Relaxed structures: Fm-3m TiN(100) on P6/mmm AlB2(0001)

5 cells of TiN(100) on 6 of AlB2(0001), with [011] along [11-20]; the film is strained by +3.8% and −0.1% in the plane and −0.5% along its normal. The learned potential PET-MAD placed the film on the substrate, for up to three pairs of terminations. DFT then relaxed up to 6 Å on each side of the interface, with the rest of the substrate held and the rest of the film rigid, and the same atoms of each slab alone.

The interface (24 Al, 48 B, 30 N and 30 Ti atoms), relaxed in r2SCAN+rVV10:
132
Lattice="2.9883 0 0 0 15.5278 0 0 0 38.4" pbc="T T F"
Al 0.004 0.009 7.035
Al 1.499 2.597 7.035
Al 0.004 5.185 7.035
Al 1.499 7.773 7.035
Al 0.004 10.361 7.035
Al 1.499 12.949 7.035
B 1.501 0.866 8.817
B 0.005 1.729 8.818
B 0.007 3.454 8.817
B 1.499 4.317 8.818
B 1.501 6.042 8.817
B 0.005 6.905 8.818
B 0.007 8.63 8.817
B 1.499 9.493 8.818
B 1.501 11.218 8.817
B 0.005 12.081 8.818
B 0.007 13.806 8.817
B 1.499 14.669 8.818
Al 2.987 0.004 10.406
Al 1.493 2.592 10.406
Al 2.987 5.18 10.406
Al 1.493 7.768 10.406
Al 2.987 10.356 10.406
Al 1.493 12.944 10.406
B 1.494 0.863 12.031
B 0 1.725 12.031
B 0 3.451 12.031
B 1.494 4.313 12.031
B 1.494 6.039 12.031
B 0 6.901 12.031
B 0 8.627 12.031
B 1.494 9.489 12.031
B 1.494 11.215 12.031
B 0 12.077 12.031
B 0 13.803 12.031
B 1.494 14.665 12.031
Al 0 0 13.664
Al 1.494 2.588 13.664
Al 0 5.176 13.664
Al 1.494 7.764 13.664
Al 0 10.352 13.664
Al 1.494 12.94 13.664
B 1.494 0.859 15.247
B 1.494 14.663 15.247
B 0 1.726 15.264
B 0 3.441 15.261
B 1.494 4.309 15.294
B 1.494 6.035 15.268
B 0 6.898 15.279
B 0 8.624 15.278
B 1.494 9.487 15.268
B 1.494 11.213 15.292
B 0 12.081 15.261
B 0 13.797 15.265
Al 2.986 15.52 16.922
Al 1.492 2.558 16.99
Al 2.987 5.159 16.999
Al 1.492 7.755 17
Al 2.987 10.353 16.998
Al 1.492 12.954 16.99
B 1.492 0.829 18.422
B 2.987 3.421 18.436
B 2.986 6.889 18.435
B 2.987 8.623 18.433
B 2.986 12.088 18.436
B 1.492 14.679 18.422
B 2.986 1.685 18.457
B 1.493 4.272 18.5
B 1.492 6.025 18.498
B 1.493 9.485 18.495
B 1.493 11.237 18.495
B 2.986 13.823 18.459
Ti 2.986 15.51 20.331
Ti 2.985 6.225 20.73
Ti 2.986 9.262 20.741
Ti 2.986 3.083 20.82
Ti 2.985 12.407 20.817
N 1.492 1.563 20.934
N 1.492 13.926 20.934
N 1.491 4.638 20.983
N 1.492 7.744 20.969
N 1.491 10.849 20.981
Ti 1.492 1.486 22.911
N 2.986 3.072 22.924
Ti 1.492 4.634 22.949
N 2.986 6.198 22.926
N 2.986 9.289 22.926
Ti 1.492 10.855 22.948
N 2.986 12.415 22.924
Ti 1.492 14.001 22.91
N 2.986 15.508 22.926
Ti 1.491 7.742 22.954
Ti 2.986 3.08 25.041
Ti 2.986 12.406 25.041
N 1.492 1.521 25.06
N 1.492 4.64 25.075
Ti 2.986 6.181 25.06
N 1.492 7.743 25.07
Ti 2.986 9.306 25.058
N 1.491 10.847 25.075
N 1.491 13.966 25.06
Ti 2.986 15.507 25.077
N 2.987 3.085 27.142
N 2.987 6.191 27.142
N 2.987 9.296 27.142
N 2.987 12.402 27.142
N 2.987 15.507 27.142
Ti 1.49 1.533 27.167
Ti 1.49 4.638 27.167
Ti 1.49 7.744 27.167
Ti 1.49 10.85 27.167
Ti 1.49 13.955 27.167
Ti 2.986 3.084 29.237
Ti 2.986 6.189 29.237
Ti 2.986 9.295 29.237
Ti 2.986 12.401 29.237
Ti 2.986 15.506 29.237
N 1.493 1.532 29.256
N 1.493 4.637 29.256
N 1.493 7.743 29.256
N 1.493 10.848 29.256
N 1.493 13.954 29.256
Ti 1.493 1.531 31.22
Ti 1.493 4.636 31.22
Ti 1.493 7.742 31.22
Ti 1.493 10.847 31.22
Ti 1.493 13.953 31.22
N 0.001 3.086 31.383
N 0.001 6.191 31.383
N 0.001 9.297 31.383
N 0.001 12.402 31.383
N 0.001 15.508 31.383

The strained slab of Fm-3m TiN(100) alone (30 N and 30 Ti atoms), relaxed in r2SCAN+rVV10:
60
Lattice="2.9883 0 0 0 15.5278 0 0 0 24" pbc="T T F"
N 1.494 1.53 6.724
N 1.494 4.635 6.725
N 1.494 7.741 6.725
N 1.494 10.846 6.725
N 1.494 13.952 6.725
Ti 2.988 3.082 6.884
Ti 2.987 6.188 6.884
Ti 0 9.293 6.884
Ti 2.987 12.399 6.884
Ti 2.988 15.505 6.884
N 2.988 3.083 8.845
N 2.988 6.188 8.845
N 2.988 9.294 8.845
N 2.988 12.399 8.845
N 2.988 15.505 8.845
Ti 1.494 1.53 8.879
Ti 1.494 4.636 8.879
Ti 1.494 7.741 8.879
Ti 1.494 10.847 8.879
Ti 1.494 13.952 8.88
Ti 2.988 3.083 10.93
Ti 2.988 6.189 10.93
Ti 2.988 9.294 10.93
Ti 0 12.399 10.93
Ti 2.988 15.505 10.93
N 1.493 1.53 10.978
N 1.494 4.636 10.978
N 1.494 7.741 10.978
N 1.494 10.846 10.978
N 1.494 13.952 10.978
N 0.001 3.083 13.037
N 0.001 6.188 13.037
N 0.001 9.294 13.037
N 0.001 12.399 13.037
N 0.001 15.505 13.037
Ti 1.492 1.531 13.062
Ti 1.492 4.636 13.062
Ti 1.492 7.742 13.062
Ti 1.492 10.847 13.062
Ti 1.492 13.953 13.062
Ti 2.988 3.082 15.133
Ti 2.988 6.187 15.133
Ti 2.988 9.293 15.133
Ti 2.988 12.398 15.133
Ti 2.988 15.504 15.133
N 1.495 1.529 15.152
N 1.495 4.635 15.152
N 1.495 7.74 15.152
N 1.495 10.846 15.152
N 1.495 13.951 15.152
Ti 1.495 1.528 17.115
Ti 1.495 4.634 17.115
Ti 1.495 7.74 17.115
Ti 1.495 10.845 17.115
Ti 1.495 13.951 17.115
N 0.003 3.083 17.278
N 0.003 6.189 17.278
N 0.003 9.295 17.278
N 0.003 12.4 17.278
N 0.003 15.506 17.278

The interface (24 Al, 48 B, 30 N and 30 Ti atoms), relaxed in r2SCAN+rVV10:
132
Lattice="2.9883 0 0 0 15.5278 0 0 0 38.4" pbc="T T F"
B 1.507 0.874 7.003
B 0.013 1.737 7.002
B 0.013 3.462 7.003
B 1.507 4.325 7.002
B 1.507 6.05 7.003
B 0.013 6.913 7.002
B 0.013 8.637 7.003
B 1.507 9.501 7.002
B 1.507 11.226 7.003
B 0.013 12.088 7.002
B 0.013 13.814 7.003
B 1.507 14.677 7.002
Al 0.012 0.01 8.508
Al 1.506 2.598 8.508
Al 0.012 5.186 8.508
Al 1.506 7.774 8.508
Al 0.012 10.362 8.508
Al 1.506 12.95 8.508
B 1.503 0.863 10.252
B 0.008 1.726 10.252
B 0.009 3.451 10.252
B 1.502 4.314 10.252
B 1.503 6.039 10.252
B 0.008 6.902 10.252
B 0.009 8.627 10.252
B 1.502 9.49 10.252
B 1.503 11.215 10.252
B 0.008 12.078 10.252
B 0.009 13.803 10.252
B 1.502 14.666 10.252
Al 0 0 11.852
Al 1.494 2.588 11.852
Al 0 5.176 11.852
Al 1.494 7.764 11.852
Al 0 10.352 11.852
Al 1.494 12.94 11.852
B 1.494 0.863 13.484
B 0 1.725 13.484
B 0 3.451 13.484
B 1.494 4.313 13.484
B 1.494 6.039 13.484
B 0 6.901 13.484
B 0 8.627 13.484
B 1.494 9.489 13.484
B 1.494 11.215 13.484
B 0 12.077 13.484
B 0 13.803 13.484
B 1.494 14.665 13.484
Al 1.494 2.562 15.103
Al 0 5.177 15.085
Al 1.494 7.791 15.103
Al 1.494 12.941 15.146
Al 2.988 10.377 15.174
Al 0 15.503 15.175
B 1.494 0.847 16.746
B 0 1.717 16.714
B 0.001 3.457 16.727
B 1.495 4.327 16.672
B 1.495 6.027 16.671
B 0.001 6.897 16.728
B 0 8.636 16.713
B 1.494 9.506 16.744
B 1.494 11.215 16.726
B 2.988 12.07 16.748
B 2.988 13.811 16.749
B 1.494 14.665 16.727
Al 1.496 2.557 18.262
Al 1.496 7.803 18.264
Al 0.003 5.18 18.381
Al 1.493 12.938 18.355
Al 0.009 0.256 19.015
Al 0.009 10.11 19.015
N 0.008 0.527 20.979
Ti 1.502 2.166 21.027
N 0.007 3.623 21.047
Ti 1.502 5.187 20.988
N 0.008 6.75 21.048
Ti 1.502 8.206 21.027
N 0.008 9.846 20.979
Ti 1.502 11.522 21.035
Ti 1.502 14.379 21.036
N 0.008 12.951 21.078
Ti 0.008 0.542 23.042
Ti 0.008 9.832 23.042
N 1.502 2.082 23.076
Ti 0.008 3.613 23.094
N 1.502 5.187 23.067
Ti 0.008 6.76 23.094
N 1.502 8.291 23.076
N 1.502 11.396 23.089
Ti 0.008 12.95 23.132
N 1.502 14.505 23.089
N 0.008 0.529 25.186
Ti 1.502 2.078 25.181
N 0.008 3.638 25.203
Ti 1.502 5.187 25.18
N 0.008 6.736 25.203
Ti 1.502 8.296 25.181
N 0.008 9.845 25.186
Ti 1.502 11.384 25.185
N 0.008 12.951 25.215
Ti 1.502 14.518 25.186
Ti 0.007 0.529 27.293
N 1.503 2.081 27.268
Ti 0.007 3.634 27.293
N 1.503 5.186 27.268
Ti 0.007 6.74 27.293
N 1.503 8.292 27.268
Ti 0.007 9.845 27.293
N 1.503 11.397 27.268
Ti 0.007 12.951 27.293
N 1.503 14.503 27.268
N 0.009 0.527 29.383
Ti 1.502 2.08 29.363
N 0.009 3.633 29.383
Ti 1.502 5.185 29.363
N 0.009 6.738 29.383
Ti 1.502 8.291 29.363
N 0.009 9.844 29.383
Ti 1.502 11.396 29.363
N 0.009 12.949 29.383
Ti 1.502 14.502 29.363
Ti 0.009 0.526 31.346
Ti 0.009 3.632 31.346
Ti 0.009 6.737 31.346
Ti 0.009 9.843 31.346
Ti 0.009 12.949 31.346
N 1.505 2.081 31.509
N 1.505 5.187 31.509
N 1.505 8.292 31.509
N 1.505 11.398 31.509
N 1.505 14.504 31.509
